Relaxed point defects in C7N2S2F5 (C2/c)

Each is one defect in a periodic cell, named by the atoms that it adds and removes. Nearby atoms may have rearranged, and its site needn't be the most stable one. Unless it was free, the lattice is the bulk crystal's, which may come from another functional.

One interstitial H atom (C28F20HN8S8, charge -1), loosely relaxed in r2SCAN+rVV10:
65
Lattice="8.785 5.2768 -0.2169 -8.785 5.2768 0.2169 2.7627 5.2768 8.8574" pbc="T T T"
F 7.505 4.984 0.072
F -1.207 2.338 0.174
N -2.619 4.686 0.406
C 6.492 7.049 0.523
C 6.454 5.667 0.578
S -2.362 6.264 0.734
C 5.486 7.827 1.107
C 5.411 4.987 1.168
H 5.498 3.91 1.303
C -3.184 4.019 1.417
C 4.396 5.745 1.708
C 4.421 7.128 1.681
N 0.425 4.59 1.93
F 2.204 2.509 1.955
S 0.178 6.196 1.952
F 2.381 10.415 1.992
F 3.371 7.786 2.211
F -1.924 8.106 2.158
F 3.345 5.13 2.294
C 1.191 1.83 2.517
N -3.606 4.621 2.534
C 1.311 11.006 2.542
S -3.244 6.209 2.594
C -0.035 3.961 3.014
C 0.1 2.493 3.086
F 0.511 8.907 3.224
C 0.345 10.229 3.155
C 7.923 6.953 3.475
C -0.761 10.846 3.715
S -0.753 6.209 3.826
F 6.81 7.478 4.019
N -0.587 4.604 4.05
F -1.738 10.111 4.261
F 4.485 5.798 4.677
F -4.069 8.407 4.774
N 3.406 11.248 4.751
S 3.448 9.637 4.912
C 3.492 5.017 5.134
C -5.188 8.912 5.31
C 2.385 5.608 5.715
C 2.776 11.892 5.739
C 2.625 13.358 5.665
F 2.297 6.946 5.771
C 10.292 8.72 6.001
C 1.383 4.821 6.248
N 6.201 11.249 6.318
S 6.055 9.644 6.361
F -0.818 8.018 6.601
F -0.634 10.677 6.57
F 0.48 13.294 6.712
F 0.299 5.397 6.774
S 2.387 9.654 6.751
N 2.256 11.26 6.795
C -1.841 8.715 7.11
C -1.714 10.093 7.096
F 6.159 6.938 7.379
C 5.678 11.881 7.374
C -2.714 10.876 7.638
C -2.954 8.07 7.666
S 5 9.627 8.201
C -3.816 10.279 8.22
C -3.922 8.897 8.252
N 5.039 11.237 8.356
F 3.745 13.669 8.576
F -4.805 11.058 8.689

One interstitial H atom (C28F20HN8S8, atomic moments summing to 0.7 μB), loosely relaxed in r2SCAN+rVV10:
65
Lattice="8.785 5.2768 -0.2169 -8.785 5.2768 0.2169 2.7627 5.2768 8.8574" pbc="T T T"
F 7.583 4.842 0.103
F -1.029 2.247 0.243
N -2.511 4.629 0.401
S -2.541 6.254 0.542
C 6.588 5.595 0.596
C 6.66 6.979 0.579
C 5.509 4.968 1.191
C 5.68 7.777 1.179
C -3.018 3.973 1.441
F -3.34 8.907 1.443
C 4.509 5.722 1.775
C 4.598 7.105 1.765
F 2.366 10.347 2.011
F 2.269 2.452 2.105
N 0.68 4.564 2.226
S 0.494 6.179 2.162
F 3.466 5.106 2.339
F 3.577 7.78 2.306
S -3.501 6.225 2.432
N -3.467 4.596 2.547
C 1.312 10.953 2.568
C -7.553 7.055 2.833
F 0.341 8.848 3.001
C 0.03 3.904 3.128
C 0.295 10.181 3.099
C 0.138 2.449 3.194
C 7.94 6.903 3.548
H -1.867 4.429 3.702
C -0.785 10.797 3.704
N -0.886 4.599 3.999
S -0.493 6.248 4.055
F 6.832 7.434 4.103
F -1.8 10.047 4.162
F 4.506 5.733 4.725
F -4.06 8.343 4.799
N 3.425 11.171 4.797
S 3.462 9.563 4.99
C 3.51 4.954 5.181
C -5.178 8.847 5.342
C 2.634 13.292 5.689
C 2.412 5.55 5.774
C 2.785 11.827 5.773
F 2.351 6.884 5.873
C 1.515 13.933 6.241
C 1.403 4.758 6.292
N 6.206 11.188 6.415
S 6.066 9.584 6.465
F -0.674 10.601 6.51
F -0.817 7.949 6.662
F 0.481 13.232 6.727
S 2.398 9.599 6.825
N 2.256 11.205 6.831
F 0.328 5.326 6.85
C -1.743 10.028 7.076
C -1.847 8.65 7.152
F 6.109 6.88 7.293
C 5.69 11.823 7.472
C -2.739 10.822 7.611
C -2.948 8.013 7.741
C -3.819 10.232 8.24
C -3.913 8.85 8.315
S 5.001 9.57 8.295
N 5.066 11.179 8.466
F -4.801 11.019 8.713
F 3.767 13.626 8.67
